Relaxed surfaces of BaNbO3 (Pm-3m)

Miller indices refer to the conventional cell with roughly a = 4.1 Å. A slab's termination, or an adsorbate's site, needn't be the most stable one. Unless it was free, the lattice is the bulk crystal's, which may come from another functional.

A (100) slab with OH added as an adsorbate (Ba12HNb12O37), relaxed in r2SCAN with the first 28 atoms held:
62
Lattice="8.2005 0 0 0 8.2005 0 0 0 26.0506" pbc="T T F"
Ba 0 0 6.736
Ba 4.1 0 6.736
O 2.05 2.05 6.723
O 6.15 2.05 6.723
Ba 0 4.1 6.736
Ba 4.1 4.1 6.736
O 2.05 6.15 6.723
O 6.15 6.15 6.723
O 2.05 0 8.692
O 6.15 0 8.692
O 0 2.05 8.692
Nb 2.05 2.05 8.685
O 4.1 2.05 8.692
Nb 6.15 2.05 8.685
O 2.05 4.1 8.692
O 6.15 4.1 8.692
O 0 6.15 8.692
Nb 2.05 6.15 8.685
O 4.1 6.15 8.692
Nb 6.15 6.15 8.685
Ba 0 0 10.75
Ba 4.1 0 10.75
O 2.05 2.05 10.75
O 6.15 2.05 10.75
Ba 0 4.1 10.75
Ba 4.1 4.1 10.75
O 2.05 6.15 10.75
O 6.15 6.15 10.75
O 2.049 0.003 12.803
O 6.15 0.001 12.793
O 0.002 2.05 12.802
Nb 2.046 2.05 12.829
O 4.096 2.05 12.803
Nb 6.149 2.05 12.793
O 2.048 4.097 12.803
O 6.15 4.099 12.794
O 0.001 6.15 12.792
Nb 2.05 6.15 12.788
O 4.099 6.15 12.793
Nb 6.152 6.15 12.804
O 6.153 6.151 14.848
Ba 0.031 0.031 14.939
Ba 4.075 0.029 14.931
O 2.051 2.05 14.892
O 6.149 2.05 14.859
Ba 0.031 4.07 14.939
Ba 4.075 4.071 14.93
O 2.051 6.15 14.854
Nb 6.156 2.05 16.773
O 2.059 4.127 16.836
O 6.151 4.104 16.837
Nb 6.15 6.15 16.765
O 0 6.15 16.836
Nb 2.053 6.151 16.761
O 4.107 6.15 16.828
O 2.058 8.172 16.835
O 6.151 8.197 16.838
O 4.116 2.051 16.869
O 8.175 2.05 16.868
Nb 2.073 2.052 17.001
O 2.012 2.046 18.926
H 1.229 2.004 19.476

A (100) slab with OH added as an adsorbate (Ba12HNb12O37), relaxed in r2SCAN with the first 32 atoms held:
62
Lattice="8.2005 0 0 0 8.2005 0 0 0 26.0506" pbc="T T F"
O 2.05 0 6.686
O 6.15 0 6.686
O 0 2.05 6.686
O 4.1 2.05 6.686
O 2.05 4.1 6.686
O 6.15 4.1 6.686
O 0 6.15 6.686
O 4.1 6.15 6.686
Nb 2.05 2.05 6.762
Nb 6.15 2.05 6.762
Nb 2.05 6.15 6.762
Nb 6.15 6.15 6.762
Ba 0 0 8.633
Ba 4.1 0 8.633
Ba 0 4.1 8.633
Ba 4.1 4.1 8.633
O 2.05 2.05 8.692
O 6.15 2.05 8.692
O 2.05 6.15 8.692
O 6.15 6.15 8.692
O 2.05 0 10.75
O 6.15 0 10.75
O 0 2.05 10.75
Nb 2.05 2.05 10.75
O 4.1 2.05 10.75
Nb 6.15 2.05 10.75
O 2.05 4.1 10.75
O 6.15 4.1 10.75
O 0 6.15 10.75
Nb 2.05 6.15 10.75
O 4.1 6.15 10.75
Nb 6.15 6.15 10.75
O 2.01 2.05 12.804
O 6.189 2.05 12.81
Ba 4.103 4.117 12.77
Ba 8.199 4.11 12.784
O 2.048 6.15 12.823
O 6.155 6.15 12.826
Ba 4.103 8.184 12.77
Ba 8.199 8.191 12.784
O 4.1 2.05 14.708
Nb 2.061 2.05 14.847
O 0.003 6.15 14.848
O -0.001 2.05 14.942
Nb 6.142 2.05 14.858
O 2.051 4.103 14.853
O 6.154 4.103 14.861
Nb 2.026 6.15 14.895
O 4.103 6.15 14.866
Nb 6.181 6.15 14.904
O 2.051 8.198 14.853
O 6.154 8.198 14.861
Ba 4.1 0.007 16.769
O 2.247 2.05 16.767
O 5.931 2.05 16.779
Ba 4.099 4.093 16.769
O 2.064 6.15 16.845
O 6.142 6.15 16.851
Ba 0.025 0.125 16.979
Ba 0.025 3.975 16.979
O 0.033 2.05 18.735
H 7.448 2.05 19.291
